Relaxed structures from a DFT study of an adlayer of Al(CH3) on Co(0001)

They can include metastable forms and reference structures, such as a clean host or a free molecule. Learned potentials proposed many of the starting structures, and made any amorphous part.

A slab (AlCCo64H3, net moment 103.1 μB), relaxed in rev-vdW-DF2 with the first 32 atoms held:
69
Lattice="9.913 0 0 -4.9565 8.5849 0 0 0 25" pbc="T T F"
Co 0 1.431 6
Co 2.478 1.431 6
Co 4.957 1.431 6
Co 7.435 1.431 6
Co -1.239 3.577 6
Co 1.239 3.577 6
Co 3.717 3.577 6
Co 6.196 3.577 6
Co -2.478 5.723 6
Co 0 5.723 6
Co 2.478 5.723 6
Co 4.957 5.723 6
Co -3.717 7.87 6
Co -1.239 7.87 6
Co 1.239 7.87 6
Co 3.717 7.87 6
Co 1.239 0.715 8.001
Co 3.717 0.715 8.001
Co 6.196 0.715 8.001
Co 8.674 0.715 8.001
Co 0 2.862 8.001
Co 2.478 2.862 8.001
Co 4.957 2.862 8.001
Co 7.435 2.862 8.001
Co -1.239 5.008 8.001
Co 1.239 5.008 8.001
Co 3.717 5.008 8.001
Co 6.196 5.008 8.001
Co -2.478 7.154 8.001
Co 0 7.154 8.001
Co 2.478 7.154 8.001
Co 4.957 7.154 8.001
Co 0.008 1.427 10.043
Co 2.487 1.419 10.03
Co 4.961 1.419 10.03
Co 7.441 1.427 10.042
Co -1.232 3.574 10.041
Co 1.24 3.579 10.03
Co 3.724 3.574 10.042
Co 6.208 3.579 10.03
Co 2.477 5.721 10.03
Co 4.971 5.721 10.03
Co -3.711 7.866 10.042
Co 1.246 7.865 10.041
Co 3.725 7.864 10.043
Co -2.473 5.719 10.052
Co 0.007 5.719 10.053
Co -1.233 7.867 10.052
Co 1.247 0.717 11.984
Co 3.721 0.736 12.006
Co 6.195 0.718 11.983
Co 8.678 0.713 11.981
Co 2.461 2.846 11.974
Co 4.981 2.847 11.974
Co 0.01 2.861 11.983
Co 7.432 2.861 11.983
Co -1.236 5.003 11.989
Co 1.262 4.995 12.005
Co 3.722 5.031 11.974
Co 6.18 4.995 12.006
Co 2.484 7.145 11.983
Co 4.959 7.146 11.984
Co -2.476 7.153 11.99
Co 0.006 7.153 11.989
Al 3.724 3.574 13.914
C 3.721 3.575 15.867
H 3.464 2.578 16.254
H 4.713 3.852 16.255
H 2.985 4.297 16.252

A slab (AlCCo64H3, net moment 103.3 μB), relaxed in rev-vdW-DF2 with the first 32 atoms held:
69
Lattice="9.913 0 0 -4.9565 8.5849 0 0 0 25" pbc="T T F"
Co 0 1.431 6
Co 2.478 1.431 6
Co 4.957 1.431 6
Co 7.435 1.431 6
Co -1.239 3.577 6
Co 1.239 3.577 6
Co 3.717 3.577 6
Co 6.196 3.577 6
Co -2.478 5.723 6
Co 0 5.723 6
Co 2.478 5.723 6
Co 4.957 5.723 6
Co -3.717 7.87 6
Co -1.239 7.87 6
Co 1.239 7.87 6
Co 3.717 7.87 6
Co 1.239 0.715 8.001
Co 3.717 0.715 8.001
Co 6.196 0.715 8.001
Co 8.674 0.715 8.001
Co 0 2.862 8.001
Co 2.478 2.862 8.001
Co 4.957 2.862 8.001
Co 7.435 2.862 8.001
Co -1.239 5.008 8.001
Co 1.239 5.008 8.001
Co 3.717 5.008 8.001
Co 6.196 5.008 8.001
Co -2.478 7.154 8.001
Co 0 7.154 8.001
Co 2.478 7.154 8.001
Co 4.957 7.154 8.001
Co 0.004 1.427 10.045
Co 2.485 1.422 10.034
Co 4.966 1.428 10.044
Co 7.442 1.427 10.042
Co -1.233 3.571 10.044
Co 1.243 3.572 10.031
Co 3.726 3.572 10.031
Co 6.203 3.571 10.044
Co -2.472 5.718 10.044
Co 0.002 5.722 10.033
Co 2.484 5.722 10.031
Co 4.968 5.722 10.034
Co -3.713 7.867 10.044
Co -1.232 7.867 10.044
Co 1.248 7.867 10.044
Co 3.722 7.868 10.045
Co 1.245 0.719 11.987
Co 3.719 0.719 11.987
Co 6.199 0.713 11.981
Co 8.678 0.713 11.983
Co 2.481 2.841 11.979
Co 0.022 2.87 12.002
Co 4.942 2.87 12.001
Co 7.438 2.86 11.981
Co -1.23 5.005 11.987
Co 1.226 5.016 11.978
Co 3.737 5.016 11.978
Co 6.193 5.005 11.987
Co 0.007 7.147 11.986
Co 2.482 7.131 12.002
Co 4.956 7.148 11.988
Co -2.475 7.152 11.987
Al 2.476 4.295 13.925
C 2.484 4.291 15.878
H 2.107 3.333 16.264
H 3.505 4.441 16.26
H 1.846 5.098 16.27

A slab (AlCCo64H3, net moment 103.3 μB), relaxed in rev-vdW-DF2 with the first 32 atoms held:
69
Lattice="9.913 0 0 -4.9565 8.5849 0 0 0 25" pbc="T T F"
Co 0 1.431 6
Co 2.478 1.431 6
Co 4.957 1.431 6
Co 7.435 1.431 6
Co -1.239 3.577 6
Co 1.239 3.577 6
Co 3.717 3.577 6
Co 6.196 3.577 6
Co -2.478 5.723 6
Co 0 5.723 6
Co 2.478 5.723 6
Co 4.957 5.723 6
Co -3.717 7.87 6
Co -1.239 7.87 6
Co 1.239 7.87 6
Co 3.717 7.87 6
Co 1.239 0.715 8.001
Co 3.717 0.715 8.001
Co 6.196 0.715 8.001
Co 8.674 0.715 8.001
Co 0 2.862 8.001
Co 2.478 2.862 8.001
Co 4.957 2.862 8.001
Co 7.435 2.862 8.001
Co -1.239 5.008 8.001
Co 1.239 5.008 8.001
Co 3.717 5.008 8.001
Co 6.196 5.008 8.001
Co -2.478 7.154 8.001
Co 0 7.154 8.001
Co 2.478 7.154 8.001
Co 4.957 7.154 8.001
Co 0.009 1.428 10.044
Co 2.485 1.427 10.042
Co 4.961 1.427 10.045
Co 7.441 1.422 10.034
Co -1.231 3.572 10.031
Co 1.246 3.571 10.044
Co 3.724 3.571 10.044
Co 6.2 3.572 10.031
Co -2.472 5.722 10.031
Co 0.011 5.722 10.034
Co 2.484 5.718 10.044
Co 4.958 5.722 10.033
Co -3.709 7.867 10.044
Co -1.234 7.868 10.045
Co 1.244 7.867 10.044
Co 3.725 7.867 10.044
Co 1.242 0.713 11.982
Co 3.721 0.713 11.982
Co 6.201 0.719 11.988
Co 8.675 0.719 11.987
Co 7.437 2.841 11.979
Co -0.015 2.87 12
Co 2.482 2.86 11.981
Co 4.978 2.87 12.002
Co -1.22 5.016 11.979
Co 1.237 5.005 11.987
Co 3.727 5.005 11.986
Co 6.182 5.016 11.977
Co -2.475 7.131 12.002
Co 0 7.148 11.988
Co 4.963 7.147 11.987
Co 2.482 7.152 11.987
Al 7.429 4.297 13.925
C -2.481 4.298 15.878
H -1.664 3.67 16.265
H 6.48 3.905 16.267
H -2.345 5.319 16.264

A slab (Al3C3Co64H9, net moment 101.5 μB), relaxed in rev-vdW-DF2 with the first 32 atoms held:
79
Lattice="9.913 0 0 -4.9565 8.5849 0 0 0 25" pbc="T T F"
Co 0 1.431 6
Co 2.478 1.431 6
Co 4.957 1.431 6
Co 7.435 1.431 6
Co -1.239 3.577 6
Co 1.239 3.577 6
Co 3.717 3.577 6
Co 6.196 3.577 6
Co -2.478 5.723 6
Co 0 5.723 6
Co 2.478 5.723 6
Co 4.957 5.723 6
Co -3.717 7.87 6
Co -1.239 7.87 6
Co 1.239 7.87 6
Co 3.717 7.87 6
Co 1.239 0.715 8.001
Co 3.717 0.715 8.001
Co 6.196 0.715 8.001
Co 8.674 0.715 8.001
Co 0 2.862 8.001
Co 2.478 2.862 8.001
Co 4.957 2.862 8.001
Co 7.435 2.862 8.001
Co -1.239 5.008 8.001
Co 1.239 5.008 8.001
Co 3.717 5.008 8.001
Co 6.196 5.008 8.001
Co -2.478 7.154 8.001
Co 0 7.154 8.001
Co 2.478 7.154 8.001
Co 4.957 7.154 8.001
Co 2.482 1.42 10.033
Co 7.431 1.421 10.031
Co -1.23 3.582 10.013
Co 1.233 3.585 10.034
Co 3.725 3.572 10.046
Co 6.185 3.578 10.032
Co 0.004 5.716 10.034
Co 2.464 5.715 10.018
Co 4.967 5.728 10.028
Co -3.717 7.87 10.042
Co -1.247 7.878 10.032
Co 1.239 7.879 10.046
Co 3.728 7.875 10.027
Co 0.001 1.432 10.055
Co 4.958 1.431 10.053
Co -2.478 5.722 10.054
Co 7.471 2.885 11.918
Co 1.238 0.718 11.989
Co 3.719 0.72 12.024
Co 8.654 0.716 12.014
Co 2.436 2.844 11.952
Co -0.004 2.869 11.988
Co -1.238 5.005 11.987
Co 1.257 5.022 12.033
Co 6.184 4.995 12.015
Co 3.711 5.052 11.961
Co -0.039 7.132 11.952
Co 2.512 7.13 11.959
Co -2.478 7.155 11.987
Co 4.951 7.154 11.981
Co 6.201 0.706 12.066
Co 4.948 2.872 12.065
Al 6.345 2.238 13.924
Al 3.568 3.611 13.91
Al 1.204 7.72 13.908
C 3.293 3.743 15.849
C 1.178 7.422 15.847
C 6.693 2.437 15.85
H 7.661 1.973 16.101
H 6.753 3.506 16.108
H 2.277 4.114 16.053
H 1.041 6.349 16.052
H 3.401 2.762 16.336
H 4.013 4.436 16.31
H 2.119 7.746 16.318
H 0.349 7.966 16.324
H 5.918 1.974 16.478

A slab (Al3C3Co64H9, net moment 101.6 μB), relaxed in rev-vdW-DF2 with the first 32 atoms held:
79
Lattice="9.913 0 0 -4.9565 8.5849 0 0 0 25" pbc="T T F"
Co 0 1.431 6
Co 2.478 1.431 6
Co 4.957 1.431 6
Co 7.435 1.431 6
Co -1.239 3.577 6
Co 1.239 3.577 6
Co 3.717 3.577 6
Co 6.196 3.577 6
Co -2.478 5.723 6
Co 0 5.723 6
Co 2.478 5.723 6
Co 4.957 5.723 6
Co -3.717 7.87 6
Co -1.239 7.87 6
Co 1.239 7.87 6
Co 3.717 7.87 6
Co 1.239 0.715 8.001
Co 3.717 0.715 8.001
Co 6.196 0.715 8.001
Co 8.674 0.715 8.001
Co 0 2.862 8.001
Co 2.478 2.862 8.001
Co 4.957 2.862 8.001
Co 7.435 2.862 8.001
Co -1.239 5.008 8.001
Co 1.239 5.008 8.001
Co 3.717 5.008 8.001
Co 6.196 5.008 8.001
Co -2.478 7.154 8.001
Co 0 7.154 8.001
Co 2.478 7.154 8.001
Co 4.957 7.154 8.001
Co 4.961 1.422 10.042
Co 7.436 1.425 10.034
Co -1.228 3.58 10.021
Co 3.711 3.573 10.015
Co 6.197 3.579 10.029
Co -2.478 5.723 10.048
Co 0.005 5.712 10.02
Co 2.474 5.731 10.042
Co 4.96 5.722 10.028
Co -3.709 7.877 10.023
Co -1.248 7.88 10.021
Co 3.713 7.872 10.033
Co 0.001 1.43 10.054
Co 2.48 1.433 10.054
Co 1.241 3.577 10.053
Co 1.252 7.877 10.059
Co 7.462 2.888 11.943
Co -0.049 7.128 11.928
Co 4.992 7.168 11.941
Co 1.235 0.711 11.988
Co 3.734 0.708 12.017
Co 8.661 0.71 12.021
Co -0.009 2.866 11.986
Co 2.484 2.868 11.986
Co 4.926 2.884 11.96
Co -1.244 5.01 11.983
Co 1.239 5.03 12.014
Co 3.72 4.977 11.962
Co 6.175 4.998 12.033
Co -2.481 7.154 11.984
Co 6.19 0.74 12.073
Co 2.495 7.142 12.072
Al 6.236 2.305 13.915
Al 3.876 6.417 13.917
Al 1.085 7.781 13.92
C 0.743 7.583 15.848
C 6.273 2.601 15.855
C 4.161 6.295 15.855
H 6.42 3.672 16.063
H 5.177 5.923 16.058
H 0.685 6.514 16.106
H -0.223 8.046 16.102
H 7.1 2.047 16.327
H 5.332 2.283 16.329
H 3.442 5.605 16.324
H 4.057 7.279 16.337
H 1.521 8.045 16.474

A slab (Al3C3Co64H9, net moment 101.5 μB), relaxed in rev-vdW-DF2 with the first 32 atoms held:
79
Lattice="9.913 0 0 -4.9565 8.5849 0 0 0 25" pbc="T T F"
Co 0 1.431 6
Co 2.478 1.431 6
Co 4.957 1.431 6
Co 7.435 1.431 6
Co -1.239 3.577 6
Co 1.239 3.577 6
Co 3.717 3.577 6
Co 6.196 3.577 6
Co -2.478 5.723 6
Co 0 5.723 6
Co 2.478 5.723 6
Co 4.957 5.723 6
Co -3.717 7.87 6
Co -1.239 7.87 6
Co 1.239 7.87 6
Co 3.717 7.87 6
Co 1.239 0.715 8.001
Co 3.717 0.715 8.001
Co 6.196 0.715 8.001
Co 8.674 0.715 8.001
Co 0 2.862 8.001
Co 2.478 2.862 8.001
Co 4.957 2.862 8.001
Co 7.435 2.862 8.001
Co -1.239 5.008 8.001
Co 1.239 5.008 8.001
Co 3.717 5.008 8.001
Co 6.196 5.008 8.001
Co -2.478 7.154 8.001
Co 0 7.154 8.001
Co 2.478 7.154 8.001
Co 4.957 7.154 8.001
Co 2.479 1.421 10.013
Co 7.435 1.43 10.042
Co -1.238 3.566 10.028
Co 1.233 3.586 10.033
Co 3.724 3.586 10.031
Co 6.196 3.566 10.027
Co -2.478 5.74 10.018
Co 0.009 5.72 10.046
Co 4.948 5.719 10.046
Co -3.708 7.87 10.034
Co -1.249 7.87 10.034
Co 1.25 7.872 10.033
Co 3.706 7.872 10.032
Co 0.001 1.431 10.054
Co 4.956 1.43 10.055
Co 2.478 5.722 10.053
Co 2.476 2.819 11.918
Co 1.243 0.716 11.987
Co 3.709 0.715 11.988
Co 6.193 0.715 11.988
Co 8.674 0.715 11.987
Co 0.005 2.879 12.015
Co 4.946 2.878 12.014
Co 7.433 2.867 11.981
Co -1.281 4.991 11.961
Co 6.232 4.991 11.96
Co -2.481 7.132 12.033
Co -0.005 7.199 11.952
Co 2.475 7.151 12.024
Co 4.957 7.2 11.951
Co 1.225 5.011 12.066
Co 3.727 5.008 12.066
Al 2.472 4.117 13.925
Al -0.107 5.836 13.911
Al 5.064 5.835 13.908
C 5.305 6.013 15.848
C 2.476 3.717 15.852
C -0.355 6.007 15.851
H 1.586 3.119 16.107
H 3.368 3.123 16.105
H -3.776 6.704 16.053
H -1.206 6.675 16.057
H -0.56 5.032 16.317
H 5.536 5.044 16.316
H 0.538 6.436 16.331
H 4.401 6.419 16.327
H 2.474 4.62 16.48

A slab (Al3C3Co64H9, net moment 101.1 μB), relaxed in rev-vdW-DF2 with the first 32 atoms held:
79
Lattice="9.913 0 0 -4.9565 8.5849 0 0 0 25" pbc="T T F"
Co 0 1.431 6
Co 2.478 1.431 6
Co 4.957 1.431 6
Co 7.435 1.431 6
Co -1.239 3.577 6
Co 1.239 3.577 6
Co 3.717 3.577 6
Co 6.196 3.577 6
Co -2.478 5.723 6
Co 0 5.723 6
Co 2.478 5.723 6
Co 4.957 5.723 6
Co -3.717 7.87 6
Co -1.239 7.87 6
Co 1.239 7.87 6
Co 3.717 7.87 6
Co 1.239 0.715 8.001
Co 3.717 0.715 8.001
Co 6.196 0.715 8.001
Co 8.674 0.715 8.001
Co 0 2.862 8.001
Co 2.478 2.862 8.001
Co 4.957 2.862 8.001
Co 7.435 2.862 8.001
Co -1.239 5.008 8.001
Co 1.239 5.008 8.001
Co 3.717 5.008 8.001
Co 6.196 5.008 8.001
Co -2.478 7.154 8.001
Co 0 7.154 8.001
Co 2.478 7.154 8.001
Co 4.957 7.154 8.001
Co 2.469 1.435 10.028
Co 4.971 1.423 10.015
Co 7.432 1.421 10.031
Co -1.229 3.584 10.028
Co 1.241 3.576 10.042
Co 3.709 3.582 10.029
Co 6.197 3.586 10.043
Co -2.478 5.723 10.05
Co -0.001 5.712 10.03
Co 4.961 5.713 10.032
Co -3.706 7.87 10.031
Co -1.247 7.863 10.044
Co 1.245 7.876 10.033
Co 3.709 7.874 10.012
Co 0.001 1.429 10.054
Co 2.481 5.723 10.054
Co 7.473 2.837 11.944
Co 4.916 7.177 11.916
Co 1.248 0.702 12.015
Co 6.174 0.728 12.029
Co 8.669 0.711 11.988
Co 3.722 0.759 11.958
Co 4.923 2.837 11.96
Co -0.002 2.861 11.986
Co 2.483 2.859 11.981
Co -1.245 5.01 12.02
Co 1.238 5.01 11.987
Co 3.733 5.007 12.015
Co 0.037 7.134 11.95
Co 2.479 7.16 11.988
Co 6.189 4.998 12.063
Co -2.477 7.163 12.064
Al 6.266 3.431 13.903
Al 6.025 6.528 13.921
Al -1.095 7.898 13.904
C 6.301 3.123 15.841
C 5.677 6.714 15.849
C -0.843 8.042 15.846
H 6.532 2.065 16.039
H 4.738 6.199 16.106
H -4.353 7.779 16.101
H 0.132 8.505 16.059
H 3.329 0.075 16.308
H 5.331 3.358 16.306
H 7.074 3.736 16.329
H -0.861 7.05 16.324
H -3.434 6.298 16.475

A slab (Al4C4Co64H12, net moment 100.3 μB), relaxed in rev-vdW-DF2 with the first 32 atoms held:
84
Lattice="9.913 0 0 -4.9565 8.5849 0 0 0 25" pbc="T T F"
Co 0 1.431 6
Co 2.478 1.431 6
Co 4.957 1.431 6
Co 7.435 1.431 6
Co -1.239 3.577 6
Co 1.239 3.577 6
Co 3.717 3.577 6
Co 6.196 3.577 6
Co -2.478 5.723 6
Co 0 5.723 6
Co 2.478 5.723 6
Co 4.957 5.723 6
Co -3.717 7.87 6
Co -1.239 7.87 6
Co 1.239 7.87 6
Co 3.717 7.87 6
Co 1.239 0.715 8.001
Co 3.717 0.715 8.001
Co 6.196 0.715 8.001
Co 8.674 0.715 8.001
Co 0 2.862 8.001
Co 2.478 2.862 8.001
Co 4.957 2.862 8.001
Co 7.435 2.862 8.001
Co -1.239 5.008 8.001
Co 1.239 5.008 8.001
Co 3.717 5.008 8.001
Co 6.196 5.008 8.001
Co -2.478 7.154 8.001
Co 0 7.154 8.001
Co 2.478 7.154 8.001
Co 4.957 7.154 8.001
Co 2.478 1.418 10.012
Co 7.434 1.417 10.011
Co -1.234 3.581 10.027
Co 1.232 3.581 10.028
Co 3.722 3.581 10.028
Co 6.189 3.582 10.028
Co -0.001 5.712 10.05
Co 4.956 5.712 10.048
Co -3.707 7.868 10.024
Co -1.253 7.869 10.024
Co 1.249 7.868 10.024
Co 3.703 7.869 10.024
Co 0 1.429 10.054
Co 4.956 1.429 10.054
Co -2.479 5.722 10.051
Co 2.477 5.722 10.051
Co 2.475 2.814 11.912
Co 7.432 2.813 11.91
Co -0.004 7.21 11.925
Co 4.952 7.212 11.922
Co 1.24 0.717 11.985
Co 3.711 0.717 11.985
Co 6.196 0.717 11.985
Co 8.667 0.717 11.984
Co -0.003 2.871 12.027
Co 4.954 2.871 12.027
Co 6.197 5.003 12.049
Co -2.482 7.148 12.022
Co 2.474 7.149 12.023
Co -1.248 5 12.05
Co 1.24 5.003 12.05
Co 3.711 5.003 12.05
Al 2.475 4.085 13.917
Al 7.424 4.078 13.916
Al -0.004 5.92 13.912
Al 4.958 5.928 13.911
C 7.419 3.643 15.837
C 2.486 3.662 15.841
C -0.015 6.331 15.838
C 4.96 6.354 15.834
H -1.607 3.037 16.082
H 6.526 3.042 16.075
H 1.602 3.052 16.09
H 3.383 3.07 16.085
H -0.907 6.929 16.084
H 0.873 6.932 16.093
H 4.074 6.963 16.078
H 5.854 6.951 16.077
H -2.494 4.534 16.481
H 2.478 4.558 16.478
H -0.016 5.432 16.471
H 4.955 5.461 16.475

A slab (Al4C4Co64H12, net moment 100.3 μB), relaxed in rev-vdW-DF2 with the first 32 atoms held:
84
Lattice="9.913 0 0 -4.9565 8.5849 0 0 0 25" pbc="T T F"
Co 0 1.431 6
Co 2.478 1.431 6
Co 4.957 1.431 6
Co 7.435 1.431 6
Co -1.239 3.577 6
Co 1.239 3.577 6
Co 3.717 3.577 6
Co 6.196 3.577 6
Co -2.478 5.723 6
Co 0 5.723 6
Co 2.478 5.723 6
Co 4.957 5.723 6
Co -3.717 7.87 6
Co -1.239 7.87 6
Co 1.239 7.87 6
Co 3.717 7.87 6
Co 1.239 0.715 8.001
Co 3.717 0.715 8.001
Co 6.196 0.715 8.001
Co 8.674 0.715 8.001
Co 0 2.862 8.001
Co 2.478 2.862 8.001
Co 4.957 2.862 8.001
Co 7.435 2.862 8.001
Co -1.239 5.008 8.001
Co 1.239 5.008 8.001
Co 3.717 5.008 8.001
Co 6.196 5.008 8.001
Co -2.478 7.154 8.001
Co 0 7.154 8.001
Co 2.478 7.154 8.001
Co 4.957 7.154 8.001
Co 0.003 1.449 10.015
Co 2.485 1.427 10.037
Co 7.425 1.427 10.035
Co -1.228 3.566 10.014
Co 1.221 3.574 10.016
Co 3.729 3.581 10.028
Co 6.185 3.579 10.034
Co -2.489 5.735 10.027
Co -0.001 5.734 10.036
Co 2.482 5.73 10.033
Co 4.955 5.724 10.041
Co -3.715 7.863 10.035
Co 1.234 7.872 10.05
Co 3.713 7.858 10.026
Co 4.955 1.428 10.053
Co -1.238 7.873 10.053
Co 8.723 0.694 11.934
Co 2.468 2.92 11.938
Co -1.288 4.977 11.936
Co 1.198 0.704 11.962
Co 3.686 0.735 12.046
Co 6.223 0.733 12.045
Co 4.949 2.861 12.025
Co 7.438 2.903 11.959
Co 1.268 4.985 11.959
Co 3.713 5.011 11.984
Co 6.194 5.007 11.983
Co -0.003 7.124 12.045
Co -2.478 7.156 12.025
Co 2.474 7.161 12.021
Co 4.956 7.157 11.983
Co -0.004 2.865 12.051
Al 4.952 0.005 13.938
Al 7.636 1.47 13.894
Al 2.347 1.58 13.9
Al -0.057 5.532 13.894
C 8.009 1.574 15.82
C 2.077 1.853 15.827
C -0.164 5.167 15.822
C 4.965 0.002 15.92
H -0.854 1.863 15.974
H 1.314 2.628 15.987
H -0.439 4.114 15.98
H 7.854 0.6 16.308
H 1.743 0.931 16.328
H 5.116 1.019 16.313
H 3.005 2.189 16.314
H 7.37 2.315 16.323
H 0.795 5.354 16.329
H -0.933 5.791 16.301
H 0.816 7.95 16.309
H -0.944 8.209 16.32

A slab (Al4C4Co64H12, net moment 100.4 μB), relaxed in rev-vdW-DF2 with the first 32 atoms held:
84
Lattice="9.913 0 0 -4.9565 8.5849 0 0 0 25" pbc="T T F"
Co 0 1.431 6
Co 2.478 1.431 6
Co 4.957 1.431 6
Co 7.435 1.431 6
Co -1.239 3.577 6
Co 1.239 3.577 6
Co 3.717 3.577 6
Co 6.196 3.577 6
Co -2.478 5.723 6
Co 0 5.723 6
Co 2.478 5.723 6
Co 4.957 5.723 6
Co -3.717 7.87 6
Co -1.239 7.87 6
Co 1.239 7.87 6
Co 3.717 7.87 6
Co 1.239 0.715 8.001
Co 3.717 0.715 8.001
Co 6.196 0.715 8.001
Co 8.674 0.715 8.001
Co 0 2.862 8.001
Co 2.478 2.862 8.001
Co 4.957 2.862 8.001
Co 7.435 2.862 8.001
Co -1.239 5.008 8.001
Co 1.239 5.008 8.001
Co 3.717 5.008 8.001
Co 6.196 5.008 8.001
Co -2.478 7.154 8.001
Co 0 7.154 8.001
Co 2.478 7.154 8.001
Co 4.957 7.154 8.001
Co -0.006 1.433 10.036
Co 2.484 1.437 10.043
Co 7.428 1.418 10.034
Co -1.236 3.585 9.999
Co 1.247 3.58 10.048
Co 6.182 3.578 10.035
Co 0.003 5.714 10.031
Co 2.457 5.72 10.009
Co 4.968 5.726 10.02
Co -3.717 7.862 10.018
Co -1.251 7.881 10.03
Co 1.236 7.878 10.044
Co 3.723 7.875 10.027
Co 4.957 1.429 10.051
Co 3.715 3.564 10.055
Co -2.478 5.723 10.051
Co 1.228 0.674 11.944
Co 7.475 2.885 11.919
Co 3.708 5.07 11.926
Co -0.046 7.131 11.944
Co 3.711 0.713 12.033
Co 8.675 0.727 12.04
Co -0.036 2.882 11.963
Co -1.238 5.002 11.981
Co 1.248 5.026 12.037
Co 6.178 4.997 12.015
Co 2.511 7.135 11.96
Co -2.484 7.159 11.982
Co 4.951 7.158 11.978
Co 6.199 0.703 12.057
Co 2.45 2.856 12.068
Co 4.965 2.869 12.056
Al 1.129 2.024 13.911
Al 6.356 2.208 13.921
Al 3.695 3.752 13.915
Al 1.178 7.717 13.899
C 6.739 2.371 15.847
C 3.66 4.173 15.84
C 1.111 7.4 15.838
C 0.892 1.822 15.851
H 0.862 6.344 16.026
H 0.146 1.037 16.051
H 7.667 1.831 16.093
H 6.882 3.431 16.108
H 2.71 4.664 16.102
H 4.479 4.87 16.079
H 1.832 1.529 16.342
H 0.541 2.758 16.315
H 2.074 7.62 16.323
H 0.336 8.02 16.315
H 5.933 1.969 16.479
H 3.772 3.283 16.477

A slab (Al4C4Co64H12, net moment 100.6 μB), relaxed in rev-vdW-DF2 with the first 32 atoms held:
84
Lattice="9.913 0 0 -4.9565 8.5849 0 0 0 25" pbc="T T F"
Co 0 1.431 6
Co 2.478 1.431 6
Co 4.957 1.431 6
Co 7.435 1.431 6
Co -1.239 3.577 6
Co 1.239 3.577 6
Co 3.717 3.577 6
Co 6.196 3.577 6
Co -2.478 5.723 6
Co 0 5.723 6
Co 2.478 5.723 6
Co 4.957 5.723 6
Co -3.717 7.87 6
Co -1.239 7.87 6
Co 1.239 7.87 6
Co 3.717 7.87 6
Co 1.239 0.715 8.001
Co 3.717 0.715 8.001
Co 6.196 0.715 8.001
Co 8.674 0.715 8.001
Co 0 2.862 8.001
Co 2.478 2.862 8.001
Co 4.957 2.862 8.001
Co 7.435 2.862 8.001
Co -1.239 5.008 8.001
Co 1.239 5.008 8.001
Co 3.717 5.008 8.001
Co 6.196 5.008 8.001
Co -2.478 7.154 8.001
Co 0 7.154 8.001
Co 2.478 7.154 8.001
Co 4.957 7.154 8.001
Co 4.956 1.422 10.034
Co 7.432 1.422 10.036
Co -1.232 3.567 10.001
Co 3.703 3.575 10.003
Co 6.198 3.582 10.028
Co -2.485 5.726 10.028
Co 0.007 5.731 10.032
Co 2.47 5.729 10.036
Co 4.957 5.718 10.028
Co -3.714 7.882 10.003
Co -1.233 7.874 10.037
Co 3.707 7.874 10.033
Co -0.001 1.429 10.051
Co 2.479 1.432 10.052
Co 1.237 3.578 10.051
Co 1.238 7.87 10.084
Co 4.914 2.896 11.93
Co -1.252 4.961 11.927
Co 5 7.171 11.93
Co 1.238 0.709 11.981
Co 3.726 0.713 12.024
Co 8.661 0.707 12.021
Co -0.013 2.866 11.979
Co 2.481 2.87 11.981
Co 7.458 2.886 11.952
Co 1.234 5.023 12.02
Co 3.721 4.974 11.953
Co -2.516 7.169 11.953
Co 6.19 0.762 12.059
Co 6.193 5.009 12.075
Co -0.043 7.131 12.059
Co 2.517 7.133 12.058
Al 6.122 2.357 13.9
Al -1.403 6.287 13.9
Al 3.925 6.387 13.905
Al 1.24 7.866 13.938
C 6.024 2.708 15.831
C -1.651 6.005 15.828
C 4.299 6.297 15.832
C 1.24 7.862 15.919
H 5.733 3.755 16.003
H -2.405 5.222 15.992
H 5.352 6.025 15.991
H 5.269 2.067 16.31
H 6.99 2.531 16.329
H 3.668 5.55 16.339
H -0.715 5.674 16.303
H 1.395 6.846 16.311
H -1.987 6.921 16.338
H 4.127 7.271 16.312
H 0.284 8.236 16.316
H 2.043 8.503 16.313

A slab (Al5C5Co64H15, net moment 99.2 μB), relaxed in rev-vdW-DF2 with the first 32 atoms held:
89
Lattice="9.913 0 0 -4.9565 8.5849 0 0 0 25" pbc="T T F"
Co 0 1.431 6
Co 2.478 1.431 6
Co 4.957 1.431 6
Co 7.435 1.431 6
Co -1.239 3.577 6
Co 1.239 3.577 6
Co 3.717 3.577 6
Co 6.196 3.577 6
Co -2.478 5.723 6
Co 0 5.723 6
Co 2.478 5.723 6
Co 4.957 5.723 6
Co -3.717 7.87 6
Co -1.239 7.87 6
Co 1.239 7.87 6
Co 3.717 7.87 6
Co 1.239 0.715 8.001
Co 3.717 0.715 8.001
Co 6.196 0.715 8.001
Co 8.674 0.715 8.001
Co 0 2.862 8.001
Co 2.478 2.862 8.001
Co 4.957 2.862 8.001
Co 7.435 2.862 8.001
Co -1.239 5.008 8.001
Co 1.239 5.008 8.001
Co 3.717 5.008 8.001
Co 6.196 5.008 8.001
Co -2.478 7.154 8.001
Co 0 7.154 8.001
Co 2.478 7.154 8.001
Co 4.957 7.154 8.001
Co 2.458 1.423 10.002
Co 4.966 1.435 10.029
Co 7.437 1.422 10.04
Co -1.233 3.582 10.045
Co 1.229 3.574 10.038
Co 3.724 3.589 10.028
Co 6.188 3.576 9.99
Co -2.473 5.732 10.045
Co -0.013 5.72 10.008
Co 2.489 5.711 10.007
Co 4.947 5.736 10.04
Co -1.249 7.868 10.039
Co 1.23 7.891 10.008
Co -0.001 1.432 10.06
Co -3.721 7.873 10.06
Co 3.728 7.879 10.051
Co 3.711 0.774 11.935
Co 2.519 2.837 11.933
Co 7.385 2.887 11.926
Co 6.189 4.962 11.926
Co 2.419 7.126 11.919
Co 1.25 0.728 12.046
Co 6.182 0.701 12.039
Co 4.958 2.87 11.977
Co 3.694 5.013 12.038
Co 1.233 5.054 11.954
Co 0.032 7.131 11.956
Co 8.653 0.728 12.053
Co 0.011 2.881 12.056
Co -1.245 5.011 12.054
Co 4.954 7.14 12.052
Co -2.458 7.165 12.056
Al 8.551 2.268 13.918
Al 1.419 3.602 13.887
Al 6.237 6.29 13.919
Al 3.56 7.781 13.908
Al -1.117 8.02 13.89
C 1.754 3.692 15.824
C 3.157 7.547 15.824
C -0.872 8.266 15.826
C 8.264 2.494 15.856
C 6.298 5.929 15.857
H 4.83 0.473 16.002
H 2.814 3.933 16.002
H 7.225 2.232 16.115
H -1.483 3.543 16.147
H 5.549 5.166 16.122
H -2.624 5.545 16.144
H 3.081 6.474 16.061
H 2.192 8.018 16.065
H 1.538 2.728 16.312
H 1.138 4.465 16.312
H -0.518 7.345 16.317
H -1.811 8.571 16.313
H -0.978 1.865 16.46
H -3.816 6.828 16.46
H 3.923 7.986 16.481
